Relaxed structures from a DFT study of HCO adsorbed on Al/Sc-terminated Al3Sc(111)

They can include metastable forms and reference structures, such as a clean host or a free molecule. Learned potentials proposed many of the starting structures, and made any amorphous part.

A slab (Al48CHOSc16), relaxed in rev-vdW-DF2 with the first 32 atoms held:
67
Lattice="11.5808 0 0 -5.7904 10.0292 0 0 0 22.5" pbc="T T F"
Sc 0 0 6
Al 2.895 0 6
Sc 5.79 0 6
Al 8.686 0 6
Al -1.448 2.507 6
Al 1.448 2.507 6
Al 4.343 2.507 6
Al 7.238 2.507 6
Sc -2.895 5.015 6
Al 0 5.015 6
Sc 2.895 5.015 6
Al 5.79 5.015 6
Al -4.343 7.522 6
Al -1.448 7.522 6
Al 1.448 7.522 6
Al 4.343 7.522 6
Al 1.448 0.836 8.364
Al 4.343 0.836 8.364
Al 7.238 0.836 8.364
Al 10.133 0.836 8.364
Sc 0 3.343 8.364
Al 2.895 3.343 8.364
Sc 5.79 3.343 8.364
Al 8.686 3.343 8.364
Al -1.448 5.85 8.364
Al 1.448 5.85 8.364
Al 4.343 5.85 8.364
Al 7.238 5.85 8.364
Sc -2.895 8.358 8.364
Al 0 8.358 8.364
Sc 2.895 8.358 8.364
Al 5.79 8.358 8.364
Al -0.021 1.679 10.731
Al 5.799 1.688 10.748
Sc 8.685 1.666 10.724
Al -1.464 4.162 10.736
Sc -0.009 6.695 10.733
Sc 5.8 6.691 10.724
Al 1.471 9.187 10.742
Sc 2.889 1.689 10.766
Al 1.383 4.154 10.815
Al 4.351 4.183 10.752
Al 7.188 4.153 10.771
Al -2.901 6.723 10.758
Al 2.894 6.698 10.77
Al -4.315 9.192 10.762
Al -1.48 9.184 10.776
Al 4.303 9.157 10.771
Sc 8.649 5.022 13.044
Sc 5.791 10.021 13.04
Al 4.514 2.487 13.126
Sc 2.895 4.974 13.105
Sc 0.038 10.014 13.053
Al -1.42 2.514 13.185
Al 5.803 4.984 13.238
Al -0.142 5.087 13.159
Al -1.487 7.554 13.228
Al 1.54 7.575 13.18
Al 1.423 2.406 13.296
Al 7.265 2.498 13.276
Al -4.322 7.549 13.272
Al 4.354 7.531 13.259
Al -2.882 10.014 13.282
Al 2.912 10.004 13.259
O 1.918 3.686 14.566
C 1.145 4.852 14.617
H 1.192 5.334 15.604

A slab (Al48CHOSc16), relaxed in rev-vdW-DF2 with the first 32 atoms held:
67
Lattice="11.5808 0 0 -5.7904 10.0292 0 0 0 22.5" pbc="T T F"
Sc 0 0 6
Al 2.895 0 6
Sc 5.79 0 6
Al 8.686 0 6
Al -1.448 2.507 6
Al 1.448 2.507 6
Al 4.343 2.507 6
Al 7.238 2.507 6
Sc -2.895 5.015 6
Al 0 5.015 6
Sc 2.895 5.015 6
Al 5.79 5.015 6
Al -4.343 7.522 6
Al -1.448 7.522 6
Al 1.448 7.522 6
Al 4.343 7.522 6
Al 1.448 0.836 8.364
Al 4.343 0.836 8.364
Al 7.238 0.836 8.364
Al 10.133 0.836 8.364
Sc 0 3.343 8.364
Al 2.895 3.343 8.364
Sc 5.79 3.343 8.364
Al 8.686 3.343 8.364
Al -1.448 5.85 8.364
Al 1.448 5.85 8.364
Al 4.343 5.85 8.364
Al 7.238 5.85 8.364
Sc -2.895 8.358 8.364
Al 0 8.358 8.364
Sc 2.895 8.358 8.364
Al 5.79 8.358 8.364
Al -0.036 1.672 10.722
Al 5.795 1.685 10.728
Sc 8.664 1.68 10.747
Sc 0.005 6.687 10.727
Sc 5.795 6.711 10.707
Sc 2.894 1.686 10.775
Al -1.432 4.164 10.757
Al 1.408 4.163 10.777
Al 4.378 4.166 10.8
Al 7.213 4.186 10.757
Al -2.884 6.738 10.765
Al 2.899 6.703 10.769
Al -4.322 9.188 10.754
Al -1.471 9.186 10.76
Al 1.47 9.171 10.756
Al 4.296 9.174 10.759
Sc 5.797 0.007 13.039
Sc -2.875 5.035 13.041
Sc 5.752 9.993 13.04
Al 1.252 2.443 13.134
Sc 2.901 4.979 13.12
Al 10.111 2.52 13.224
Al -0.023 5.059 13.235
Al 5.871 5.067 13.156
Al 4.316 7.532 13.233
Al 1.473 7.556 13.242
Al -2.894 9.983 13.194
Al 4.44 2.507 13.274
Al 7.199 2.549 13.25
Al -4.307 7.547 13.264
Al -1.458 7.546 13.262
Al 2.885 10.003 13.255
C 2.099 3.356 14.637
O 3.481 3.453 14.589
H 1.692 3.617 15.625

A slab (Al48CHOSc16), relaxed in rev-vdW-DF2 with the first 32 atoms held:
67
Lattice="11.5808 0 0 -5.7904 10.0292 0 0 0 22.5" pbc="T T F"
Sc 0 0 6
Al 2.895 0 6
Sc 5.79 0 6
Al 8.686 0 6
Al -1.448 2.507 6
Al 1.448 2.507 6
Al 4.343 2.507 6
Al 7.238 2.507 6
Sc -2.895 5.015 6
Al 0 5.015 6
Sc 2.895 5.015 6
Al 5.79 5.015 6
Al -4.343 7.522 6
Al -1.448 7.522 6
Al 1.448 7.522 6
Al 4.343 7.522 6
Al 1.448 0.836 8.364
Al 4.343 0.836 8.364
Al 7.238 0.836 8.364
Al 10.133 0.836 8.364
Sc 0 3.343 8.364
Al 2.895 3.343 8.364
Sc 5.79 3.343 8.364
Al 8.686 3.343 8.364
Al -1.448 5.85 8.364
Al 1.448 5.85 8.364
Al 4.343 5.85 8.364
Al 7.238 5.85 8.364
Sc -2.895 8.358 8.364
Al 0 8.358 8.364
Sc 2.895 8.358 8.364
Al 5.79 8.358 8.364
Sc 2.894 1.687 10.698
Sc 8.683 1.685 10.695
Sc -0.005 6.691 10.728
Sc 5.787 6.676 10.734
Al -0.003 1.678 10.801
Al 5.788 1.719 10.764
Al -1.421 4.164 10.765
Al 1.409 4.16 10.774
Al 4.358 4.166 10.755
Al 7.216 4.163 10.757
Al -2.887 6.713 10.753
Al 2.88 6.72 10.756
Al -4.34 9.183 10.821
Al -1.485 9.182 10.772
Al 1.47 9.185 10.762
Al 4.329 9.179 10.826
Sc 5.787 0.007 13.047
Al 8.612 0.013 13.149
Sc -2.895 5.014 13.06
Sc 2.889 5.014 13.055
Al 2.949 0.013 13.156
Al -1.426 2.548 13.214
Al 1.431 2.537 13.229
Al 5.781 4.951 13.162
Al -4.251 7.524 13.213
Al -1.459 7.532 13.241
Al 1.461 7.537 13.24
Al 4.245 7.515 13.226
Al 4.353 2.53 13.259
Al 7.226 2.518 13.258
Al -0.006 4.992 13.261
Sc 5.787 9.953 13.321
C 5.79 8.161 14.65
H 5.802 7.284 15.33
O 5.792 9.349 15.25

A slab (Al48CHOSc16), relaxed in rev-vdW-DF2 with the first 32 atoms held:
67
Lattice="11.5808 0 0 -5.7904 10.0292 0 0 0 22.5" pbc="T T F"
Sc 0 0 6
Al 2.895 0 6
Sc 5.79 0 6
Al 8.686 0 6
Al -1.448 2.507 6
Al 1.448 2.507 6
Al 4.343 2.507 6
Al 7.238 2.507 6
Sc -2.895 5.015 6
Al 0 5.015 6
Sc 2.895 5.015 6
Al 5.79 5.015 6
Al -4.343 7.522 6
Al -1.448 7.522 6
Al 1.448 7.522 6
Al 4.343 7.522 6
Al 1.448 0.836 8.364
Al 4.343 0.836 8.364
Al 7.238 0.836 8.364
Al 10.133 0.836 8.364
Sc 0 3.343 8.364
Al 2.895 3.343 8.364
Sc 5.79 3.343 8.364
Al 8.686 3.343 8.364
Al -1.448 5.85 8.364
Al 1.448 5.85 8.364
Al 4.343 5.85 8.364
Al 7.238 5.85 8.364
Sc -2.895 8.358 8.364
Al 0 8.358 8.364
Sc 2.895 8.358 8.364
Al 5.79 8.358 8.364
Sc 2.899 1.671 10.724
Al 2.882 6.731 10.73
Sc 5.787 6.69 10.727
Al -1.49 9.179 10.749
Al 4.326 9.196 10.699
Al 0.016 1.712 10.784
Al 5.787 1.721 10.764
Sc 8.696 1.665 10.757
Al -1.419 4.161 10.769
Al 1.434 4.164 10.78
Al 4.34 4.175 10.766
Al 7.211 4.159 10.76
Al -2.899 6.719 10.771
Sc -0.001 6.686 10.754
Al -4.328 9.195 10.772
Al 1.453 9.184 10.765
Sc 5.68 0.052 13.029
Sc 8.683 5.001 13.053
Sc 2.896 5.179 13.118
Al 4.623 7.346 13.13
Sc 5.692 9.976 13.099
Al 8.464 0.04 13.226
Al -1.43 2.526 13.232
Al 5.834 4.885 13.182
Al -0.017 4.96 13.207
Al -4.269 7.55 13.246
Al 2.809 0.022 13.277
Al 1.414 2.527 13.288
Al 7.179 2.514 13.305
Al 4.285 2.568 13.277
Al -1.537 7.577 13.284
Al 1.199 7.595 13.277
O 3.764 8.784 14.057
C 2.948 7.383 14.29
H 2.97 7.264 15.384
